Relaxed surfaces of OLi2 (P-3)

Miller indices refer to the conventional cell with roughly a = 5.1 Å, c = 3.1 Å. A slab's termination, or an adsorbate's site, needn't be the most stable one. Unless it was free, the lattice is the bulk crystal's, which may come from another functional.

A (10-10) slab (18 Li and 9 O atoms), relaxed in r2SCAN with the first 9 atoms held:
27
Lattice="3.1182 0 0 0 5.0788 0 0 0 26.1234" pbc="T T F"
Li 2.368 4.508 11.428
O 2.257 2.539 11.596
Li 0.75 1.129 11.751
Li 0.75 3.379 12.739
O 0 0 13.062
Li 2.368 1.7 13.384
Li 2.368 3.95 14.373
O 0.862 2.539 14.528
Li 0.75 0.571 14.695
Li 0.761 4.264 6.982
O 2.323 0.109 7.444
Li 2.321 1.962 7.464
Li 0.767 0.702 8.413
O 0.758 2.647 8.393
Li 2.312 3.909 8.772
Li 2.327 1.208 10.006
O 0.805 0.013 10.231
Li 0.773 3.134 10.322
Li 2.345 1.945 15.801
O 2.313 5.065 15.893
Li 0.791 3.87 16.117
Li 0.807 1.169 17.351
O 2.36 2.431 17.731
Li 2.351 4.377 17.71
Li 0.797 3.117 18.659
O 0.795 4.97 18.68
Li 2.357 0.815 19.141

A (01-11) slab (24 Li and 12 O atoms), relaxed in r2SCAN:
36
Lattice="5.0788 0 0 -2.5394 5.3915 0 0 0 24.4311" pbc="T T F"
Li -1.327 3.091 7.322
Li 1.551 1.591 7.647
Li 4.245 0.064 8.033
O -0.195 1.865 8.062
O 2.35 3.448 8.398
O 2.412 0.179 8.612
Li 0.489 3.537 8.695
Li 3.307 1.907 9.179
Li -1.388 4.458 9.485
Li 0.988 1.249 9.752
Li 1.884 3.49 10.295
Li 0.583 5.361 10.421
O 0.05 3.52 10.729
O 2.57 5.318 10.88
O 2.575 1.876 11.15
Li -0.59 1.793 11.324
Li -1.574 3.797 11.776
Li 1.417 0.689 12.13
Li 1.123 2.937 12.301
Li 1.574 5.22 12.655
Li 3.129 1.832 13.107
O -0.035 1.749 13.281
O 2.509 3.699 13.551
O 2.489 0.106 13.702
Li -0.583 3.656 14.01
Li 0.656 0.135 14.136
Li 1.551 2.376 14.679
Li 1.388 4.56 14.947
Li -0.767 1.719 15.252
Li 2.051 0.089 15.736
O 0.128 3.447 15.819
O 0.189 0.178 16.033
O 2.735 1.761 16.369
Li 3.373 3.562 16.398
Li 0.988 2.034 16.784
Li 3.866 0.535 17.109

A (11-20) slab (30 Li and 15 O atoms), relaxed in r2SCAN with the first 15 atoms held:
45
Lattice="3.1182 0 0 0 8.7967 0 0 0 26.476" pbc="T T F"
Li 2.368 2.765 11.269
Li 2.368 0.322 11.538
Li 2.368 5.709 11.828
Li 0.75 7.486 12.109
Li 0.75 4.076 12.398
Li 0.75 1.633 12.667
O 0 0 13.238
O 2.257 2.932 13.238
O 0.862 5.864 13.238
Li 2.368 7.163 13.809
Li 2.368 4.721 14.078
Li 2.368 1.311 14.367
Li 0.75 3.087 14.648
Li 0.75 8.474 14.938
Li 0.75 6.032 15.207
Li 1.005 3.964 7.361
Li 0.363 1.438 7.461
Li 1.019 7.713 7.47
O 2.558 3.005 7.992
O 2.606 8.685 8.076
O 0.963 5.852 8.303
Li 2.526 4.81 8.701
Li 2.488 6.928 8.856
Li 2.312 1.416 9.276
Li 0.779 3.269 9.626
Li 0.766 8.411 9.847
Li 0.976 5.717 10.186
O 2.643 4.414 10.62
O 0.834 1.549 10.654
O 2.251 7.365 10.781
O 0.867 1.432 15.695
O 2.285 7.248 15.822
O 0.476 4.383 15.856
Li 2.143 3.079 16.29
Li 2.352 0.386 16.629
Li 2.339 5.527 16.85
Li 0.806 7.381 17.2
Li 0.63 1.869 17.62
Li 0.592 3.987 17.775
O 2.155 2.945 18.173
O 0.512 0.112 18.4
O 0.56 5.791 18.484
Li 2.099 1.084 19.006
Li 2.756 7.358 19.015
Li 2.113 4.833 19.115
